Relaxed crystal structures

Fe3O(TeO3)3Cl (P21/c), relaxed in r2SCAN+U:
{"group": "P2_1/c", "cell": {"a": 4.934, "b": 16.276, "c": 13.022, "beta": 109.78}, "sites": [["Fe", "4e", 0.1345, 0.065, 0.0938], ["Fe", "4e", 0.2072, 0.2376, 0.72], ["Fe", "4e", 0.3594, 0.0523, 0.8972], ["Te", "4e", 0.169, 0.6194, 0.2153], ["Te", "4e", 0.3677, 0.585, 0.8003], ["Te", "4e", 0.4339, 0.2469, 0.9965], ["Cl", "4e", 0.4253, 0.5884, 0.0521], ["O", "4e", 0.0106, 0.651, 0.3306], ["O", "4e", 0.0578, 0.5274, 0.6938], ["O", "4e", 0.1395, 0.6696, 0.8175], ["O", "4e", 0.15, 0.233, 0.3595], ["O", "4e", 0.2375, 0.2013, 0.5781], ["O", "4e", 0.249, 0.5269, 0.5021], ["O", "4e", 0.2682, 0.1368, 0.9952], ["O", "4e", 0.4371, 0.7019, 0.2547], ["O", "4e", 0.4502, 0.5408, 0.309], ["O", "4e", 0.4625, 0.1345, 0.8003]]}

FeSb2O4 (P42/mbc), relaxed in r2SCAN+U:
{"group": "P4_2/mbc", "cell": {"a": 8.686, "c": 5.937}, "sites": [["Fe", "4d", 0, 0.5, 0.25], ["Sb", "8h", 0.1768, 0.1662, 0], ["O", "8g", 0.6795, 0.1795, 0.25], ["O", "8h", 0.1011, 0.6394, 0]]}

Fe3B7O13I (R3c), relaxed in r2SCAN+U:
{"group": "R3c", "cell": {"a": 8.675, "c": 21.234}, "sites": [["Fe", "18b", 0.1556, 0.3115, 0.329], ["I", "6a", 0, 0, 0.2524], ["B", "18b", 0.1659, 0.3295, 0.0806], ["B", "18b", 0.1026, 0.2022, 0.9695], ["B", "6a", 0, 0, 0.0978], ["O", "6a", 0, 0, 0.9858], ["O", "18b", 0.1575, 0.1594, 0.1018], ["O", "18b", 0.0813, 0.3039, 0.0194], ["O", "18b", 0.9691, 0.7124, 0.9607], ["O", "18b", 0.7784, 0.8006, 0.9109]]}

BiFe3O3(TeO3)3 (R3c), relaxed in r2SCAN+U:
{"group": "R3c", "cell": {"a": 15.005, "c": 9.451}, "sites": [["Bi", "6a", 0, 0, 0.174], ["Te", "18b", 0.026, 0.2546, 0.2503], ["Fe", "18b", 0.2042, 0.1728, 0.3982], ["O", "18b", 0.0781, 0.1306, 0.3126], ["O", "18b", 0.9812, 0.161, 0.0959], ["O", "18b", 0.2659, 0.0922, 0.3605], ["O", "18b", 0.6716, 0.637, 0.1652]]}

BeFe2(TeO3)4 (I-42d), relaxed in r2SCAN+U:
{"group": "I-42d", "cell": {"a": 10.511, "c": 10.568}, "sites": [["Be", "4a", 0, 0, 0], ["Fe", "8d", 0.6251, 0.25, 0.125], ["Te", "16e", 0.9056, 0.1423, 0.2579], ["O", "16e", 0.937, 0.1177, 0.0855], ["O", "16e", 0.7264, 0.1651, 0.2413], ["O", "16e", 0.8787, 0.965, 0.2912]]}

Fe2BTe4O12 (I212121), relaxed in r2SCAN+U:
{"group": "I2_12_12_1", "cell": {"a": 10.602, "b": 10.93, "c": 10.226}, "sites": [["B", "4c", 0, 0.25, 0.1314], ["Fe", "4a", 0.3728, 0, 0.25], ["Fe", "4b", 0.25, 0.6107, 0], ["Te", "8d", 0.8937, 0.374, 0.3885], ["Te", "8d", 0.1278, 0.3401, 0.8703], ["O", "8d", 0.9398, 0.3495, 0.2091], ["O", "8d", 0.719, 0.3871, 0.3651], ["O", "8d", 0.8809, 0.2045, 0.4244], ["O", "8d", 0.1045, 0.3072, 0.0519], ["O", "8d", 0.1518, 0.5128, 0.8931], ["O", "8d", 0.9545, 0.362, 0.8412]]}

ZnFeBTe4O12 (I212121), relaxed in r2SCAN+U:
{"group": "I2_12_12_1", "cell": {"a": 10.754, "b": 10.737, "c": 10.137}, "sites": [["B", "4c", 0, 0.25, 0.1294], ["Zn", "4a", 0.3712, 0, 0.25], ["Fe", "4b", 0.25, 0.6137, 0], ["Te", "8d", 0.8966, 0.3785, 0.3886], ["Te", "8d", 0.1285, 0.3395, 0.8664], ["O", "8d", 0.9442, 0.3532, 0.2082], ["O", "8d", 0.7257, 0.3933, 0.361], ["O", "8d", 0.8811, 0.2063, 0.4248], ["O", "8d", 0.1042, 0.3052, 0.0493], ["O", "8d", 0.1551, 0.5144, 0.8904], ["O", "8d", 0.9589, 0.3651, 0.834]]}

SrFeO2 (P4/mmm), relaxed in r2SCAN+U:
{"group": "P4/mmm", "cell": {"a": 4.006, "c": 3.456}, "sites": [["Fe", "1a", 0, 0, 0], ["Sr", "1d", 0.5, 0.5, 0.5], ["O", "2f", 0, 0.5, 0]]}

BeFe2(TeO3)4 (Cc), relaxed in r2SCAN+U:
{"group": "Cc", "cell": {"a": 10.48, "b": 14.945, "c": 9.146, "beta": 125.77}, "sites": [["Be", "4a", 0.9375, 0.1893, 0.375], ["Fe", "4a", 0.3091, 0.9367, 0.6291], ["Fe", "4a", 0.7467, 0.8741, 0.2455], ["Te", "4a", -0.008, 0.0116, 0.2096], ["Te", "4a", 0.6097, 0.1188, 0.0099], ["Te", "4a", 0.0425, 0.7547, 0.2733], ["Te", "4a", 0.3421, 0.1507, 0.5033], ["O", "4a", 0.8103, 0.9796, 0.1973], ["O", "4a", 0.7648, 0.1112, 0.96], ["O", "4a", 0.8616, 0.7727, 0.2735], ["O", "4a", 0.5424, 0.1499, 0.5481], ["O", "4a", 0.0404, 0.1095, 0.3605], ["O", "4a", 0.7441, 0.1869, 0.219], ["O", "4a", 0.9538, 0.6441, 0.1449], ["O", "4a", 0.2606, 0.0761, 0.2963], ["O", "4a", 0.1176, 0.9269, 0.4017], ["O", "4a", 0.3905, 0.052, 0.6571], ["O", "4a", 0.5027, 0.2154, 0.8519], ["O", "4a", 0.9673, 0.8236, 0.0703]]}

Fe2(TeO3)3 (P63/m), relaxed in r2SCAN+U:
{"group": "P6_3/m", "cell": {"a": 8.182, "c": 7.429}, "sites": [["Fe", "4f", "1/3", "2/3", 0.0506], ["Te", "6h", 0.7298, 0.7045, 0.25], ["O", "6h", 0.465, 0.5875, 0.25], ["O", "12i", 0.7694, 0.5787, 0.0608]]}

LiFeO2 (R-3m), relaxed in r2SCAN+U:
{"group": "R-3m", "cell": {"a": 2.956, "c": 14.512}, "sites": [["Fe", "3a", 0, 0, 0], ["Li", "3b", 0, 0, 0.5], ["O", "6c", 0, 0, 0.2565]]}

Li5Fe2Al3O10 (C2/m), relaxed in r2SCAN+U:
{"group": "C2/m", "cell": {"a": 24.9, "b": 2.856, "c": 5.049, "beta": 109.29}, "sites": [["Al", "2a", 0, 0, 0], ["Al", "4i", 0.2013, 0, -0.0023], ["Fe", "4i", 0.3992, 0, 0.0006], ["Li", "2d", 0, 0.5, 0.5], ["Li", "4i", 0.1006, 0, 0.4996], ["Li", "4i", 0.2984, 0, 0.5001], ["O", "4i", 0.951, 0, 0.2258], ["O", "4i", 0.1528, 0, 0.2253], ["O", "4i", 0.3448, 0, 0.2229], ["O", "4i", 0.5459, 0, 0.2192], ["O", "4i", 0.7474, 0, 0.2107]]}
